Relaxed point defects in Ni5Si3Al5Ir2 (Pmm2)

Each is one defect in a periodic cell, named by the atoms that it adds and removes. Nearby atoms may have rearranged, and its site needn't be the most stable one. Unless it was free, the lattice is the bulk crystal's, which may come from another functional.

One interstitial He atom (Al25HeIr10Ni25Si15), relaxed in r2SCAN with the lattice free:
76
Lattice="4.0845 -8.1044 0 -8.1693 -4.0524 0 0 0 -11.3314" pbc="T T T"
Ni -4.085 -8.105 -11.286
Ni -0.003 -8.112 -11.279
Ni -4.086 -4.044 -11.279
Ni 0.002 -4.045 -11.279
He -2.042 -2.026 -11.321
Ni 0.002 -0.008 -11.279
Si -4.129 -10.132 -10.038
Si -0.104 -10.127 -9.999
Si -6.128 -8.069 -10.015
Si -2.042 -8.14 -10.015
Si 2.046 -8.018 -9.99
Si -4.04 -6.077 -10.038
Si 0 -6.078 -10.044
Si -6.127 -4.052 -10.018
Si -2.046 -4.139 -9.99
Si 0.104 -2.029 -9.999
Ni -2.111 -10.149 -8.788
Ni -4.085 -8.105 -8.782
Ni 0.014 -8.093 -8.775
Ni -6.058 -6.06 -8.788
Ni -2.02 -6.13 -8.791
Ni 2.019 -6.027 -8.791
Ni -8.163 -4.056 -8.774
Ni -0.014 -4.064 -8.775
Ni -4.091 -4.049 -8.774
Ni -2.042 -2.026 -8.752
Al -4.096 -10.128 -7.227
Al -0.004 -10.13 -7.237
Al -6.126 -8.096 -7.23
Al -2.044 -8.113 -7.23
Al 2.043 -8.102 -7.238
Al -4.073 -6.081 -7.227
Al 0 -6.078 -7.227
Al -6.127 -4.052 -7.229
Al -2.043 -4.055 -7.238
Al 0.003 -2.027 -7.237
Ir -2.043 -10.131 -5.668
Ir -4.085 -8.105 -5.662
Ir 0 -8.106 -5.672
Ir -6.127 -6.078 -5.668
Ir -2.041 -6.079 -5.667
Ir 2.041 -6.078 -5.667
Ir -4.084 -4.052 -5.673
Ir 0 -4.051 -5.672
Ir -2.042 -2.026 -5.677
Ir -0.001 -0.001 -5.673
Al -4.09 -10.134 -4.099
Al -2.039 -8.109 -4.096
Al 2.041 -8.106 -4.096
Al -4.08 -6.075 -4.099
Al 0 -6.078 -4.096
Al -6.127 -4.052 -4.094
Al -2.041 -4.051 -4.096
Al 2.039 -4.047 -4.096
Al -4.085 -2.028 -4.099
Al 0 -2.024 -4.099
Ni -2.042 -2.026 -2.662
Ni -2.069 -10.131 -2.627
Ni -4.085 -8.105 -2.568
Ni 0.008 -8.115 -2.561
Ni 4.072 -8.105 -2.562
Ni -6.1 -6.078 -2.627
Ni -2.041 -6.098 -2.631
Ni 2.041 -6.059 -2.631
Ni -4.072 -4.051 -2.562
Ni -0.008 -4.042 -2.561
Si -4.093 -10.129 -1.322
Si -0.069 -10.133 -1.347
Al -6.126 -8.1 -1.252
Al -2.043 -8.109 -1.252
Al 2.04 -8.042 -1.261
Si -4.077 -6.08 -1.322
Si 0 -6.078 -1.325
Al -6.127 -4.052 -1.256
Al -2.041 -4.115 -1.261
Si 0.069 -2.024 -1.347
